Relaxed surfaces of GaP (P63mc)

Miller indices refer to the conventional cell with roughly a = 3.9 Å, c = 6.4 Å. A slab's termination, or an adsorbate's site, needn't be the most stable one. Unless it was free, the lattice is the bulk crystal's, which may come from another functional.

A (10-10) slab (6 Ga and 6 P atoms), relaxed in RPBE:
12
Lattice="3.9189 0 0 0 6.446 0 0 0 21.8591" pbc="T T F"
P 1.959 2.455 6.75
Ga 1.959 0.282 7.465
Ga 0 3.083 7.991
P 0 5.555 8.106
P 0 2.361 10.324
Ga 0 6.389 10.418
Ga 1.959 3.166 11.442
P 1.959 5.584 11.535
P 1.959 2.332 13.754
Ga 1.959 6.306 13.868
Ga 0 3.505 14.394
P 0 5.678 15.109

A (10-10) slab with H added as an adsorbate (12 Ga, 1 H and 12 P atoms, net moment 1 μB), relaxed in RPBE with the first 12 atoms held:
25
Lattice="3.9189 6.446 0 -3.9189 6.446 0 0 0 21.8591" pbc="T T F"
P -1.959 8.901 5.5
P 1.959 8.901 5.5
Ga -1.959 6.728 6.215
Ga 1.959 6.728 6.215
Ga 0 3.083 6.741
Ga 0 9.529 6.741
P 0 5.555 6.856
P 0 12.001 6.856
P 0 2.361 9.074
P 0 8.806 9.074
Ga 0 6.389 9.168
Ga 0 12.835 9.168
Ga -1.968 9.593 10.214
Ga 1.968 9.592 10.214
P -1.958 5.568 10.277
P 1.958 5.569 10.278
P -2.001 8.789 12.513
P 2 8.789 12.514
Ga -2.042 6.368 12.559
Ga 2.038 6.367 12.561
Ga -0.001 9.879 13.111
P -0.002 5.566 13.551
Ga -0.001 3.144 13.786
P 0 12.073 13.842
H -0.007 6.071 14.883

A (10-10) slab with H added as an adsorbate (12 Ga, 1 H and 12 P atoms, net moment 1 μB), relaxed in RPBE with the first 12 atoms held:
25
Lattice="3.9189 6.446 0 -3.9189 6.446 0 0 0 21.8591" pbc="T T F"
P -1.959 8.901 5.5
P 1.959 8.901 5.5
Ga -1.959 6.728 6.215
Ga 1.959 6.728 6.215
Ga 0 3.083 6.741
Ga 0 9.529 6.741
P 0 5.555 6.856
P 0 12.001 6.856
P 0 2.361 9.074
P 0 8.806 9.074
Ga 0 6.389 9.168
Ga 0 12.835 9.168
Ga -1.969 9.584 10.22
Ga 1.969 9.585 10.22
P -1.957 5.562 10.271
P 1.957 5.562 10.271
P -2.003 8.786 12.507
P 2.003 8.786 12.507
Ga -2.042 6.362 12.571
Ga 2.042 6.362 12.571
Ga 0 9.868 13.123
P 0 5.537 13.466
Ga 0 3.181 13.74
P 0 12.061 13.846
H 0.001 2.661 15.218

A (10-10) slab (12 Ga and 12 P atoms), relaxed in RPBE with the first 12 atoms held:
24
Lattice="3.9189 6.446 0 -3.9189 6.446 0 0 0 21.8591" pbc="T T F"
P -1.959 8.901 5.5
P 1.959 8.901 5.5
Ga -1.959 6.728 6.215
Ga 1.959 6.728 6.215
Ga 0 3.083 6.741
Ga 0 9.529 6.741
P 0 5.555 6.856
P 0 12.001 6.856
P 0 2.361 9.074
P 0 8.806 9.074
Ga 0 6.389 9.168
Ga 0 12.835 9.168
Ga -1.96 9.613 10.19
Ga 1.96 9.614 10.189
P -1.959 5.587 10.286
P 1.96 5.586 10.285
P -1.96 8.787 12.503
P 1.962 8.787 12.502
Ga -1.96 6.317 12.619
Ga 1.961 6.317 12.618
Ga 0.002 3.519 13.142
Ga 0.002 9.965 13.136
P 0.001 5.693 13.858
P 0 12.135 13.862
